Relaxed point defects in Cu2CdSiSe4 (I-42m)

Each is one defect in a periodic cell, named by the atoms that it adds and removes. Nearby atoms may have rearranged, and its site needn't be the most stable one. Unless it was free, the lattice is the bulk crystal's, which may come from another functional.

One interstitial H atom (Cd6Cu12HSe24Si6, charge +1), loosely relaxed in r2SCAN:
49
Lattice="2.8668 -8.6003 -5.4474 2.8668 8.6003 -5.4474 8.6003 -2.8668 5.4474" pbc="T T T"
Cu 5.661 -2.894 -8.23
Cu 5.637 2.93 -8.06
Cu 8.833 -0.403 -7.788
Se 4.385 -4.445 -6.9
Se 6.914 -1.347 -6.85
Se 4.417 1.259 -6.864
Si 5.755 -5.654 -5.536
Cd 8.595 -2.878 -5.42
Si 5.699 0.007 -5.421
Si 11.456 -0.011 -5.411
Cd 8.562 2.876 -5.39
Si 5.69 5.717 -5.44
Se 4.215 -6.858 -4.175
Se 6.963 -4.453 -4.007
Se 12.671 -4.463 -3.999
Se 4.409 -1.268 -4.011
Se 10.167 -1.279 -3.996
Se 6.99 1.264 -3.993
Se 4.425 4.448 -4.009
H 5.249 -7.727 -3.42
Cu 2.809 0.016 -2.764
Cu 8.546 -5.731 -2.74
Cu 5.686 -2.857 -2.738
Cu 11.418 -2.874 -2.696
Cu 8.582 -0.01 -2.71
Cu 5.722 2.861 -2.72
Cu 11.424 2.873 -2.706
Cu 8.576 5.748 -2.713
Se 7.29 -1.608 -1.451
Se 4.1 1.585 -1.457
Se 9.851 -9.861 -1.427
Se 7.304 -7.311 -1.384
Se 9.82 -4.154 -1.43
Se 4.135 -4.135 -1.402
Se 1.585 -1.601 -1.45
Se 9.841 1.591 -1.423
Se 7.29 4.148 -1.435
Cd 5.742 0.02 -0.051
Cd 11.335 5.588 -0.107
Cd 11.42 -5.704 0.007
Si 8.556 -2.869 -0.001
Cd 11.427 -0.002 0
Si 8.551 2.858 -0.007
Se 7.293 -4.136 1.447
Se 4.161 -1.591 1.383
Se 9.827 -1.576 1.423
Se 7.261 1.601 1.423
Se 9.849 -7.302 1.45
Cu 8.541 0.012 2.686

One interstitial H atom (Cd6Cu12HSe24Si6, charge -1), loosely relaxed in r2SCAN:
49
Lattice="2.8668 -8.6003 -5.4474 2.8668 8.6003 -5.4474 8.6003 -2.8668 5.4474" pbc="T T T"
Cu 5.756 -2.795 -8.189
Cu 8.65 -0.019 -8.052
Cu 5.66 2.92 -8.028
Se 4.43 -4.35 -6.942
Se 7.05 -1.297 -6.818
Se 4.423 1.264 -6.816
Si 5.361 -6.114 -5.717
Si 5.753 -0.011 -5.431
Cd 2.873 2.903 -5.391
Cd 2.954 -8.501 -5.314
Cd 8.527 -2.992 -5.318
Se 6.871 -4.606 -4.151
Se 12.754 -4.425 -4.032
Se 4.485 -1.305 -4.024
Se 10.196 -1.286 -4.029
Se 7.047 1.302 -4.034
Se 4.489 4.505 -4
Se 4.436 -6.99 -3.742
Cu 8.528 -5.655 -2.816
Cu 5.797 -2.959 -2.816
Cu 2.936 0.003 -2.755
Cu 11.467 -2.87 -2.718
Cu 8.614 0 -2.736
Cu 5.829 2.931 -2.732
Se 7.325 -1.615 -1.469
Se 4.266 1.583 -1.518
Se 9.944 -9.83 -1.389
Se 7.392 -7.301 -1.405
Se 9.869 -4.157 -1.442
Se 4.154 -4.09 -1.401
Se 1.609 -1.528 -1.386
Se 9.895 1.597 -1.429
Se 7.376 4.219 -1.423
H 1.596 1.571 -1.015
Cd 5.76 0.003 -0.051
Si 8.635 -8.588 0.027
Cd 5.762 -5.713 -0.04
Cd 11.463 -5.731 -0.006
Si 8.619 -2.852 -0.021
Si 2.896 -2.809 0.023
Si 8.614 2.891 -0.016
Se 7.332 -4.113 1.418
Se 9.877 -1.584 1.44
Se 7.296 1.638 1.387
Se 9.879 -7.288 1.487
Se 4.183 -1.537 1.462
Cu 5.808 -2.798 2.743
Cu 8.604 0.092 2.679
Cu 8.61 -5.663 2.766
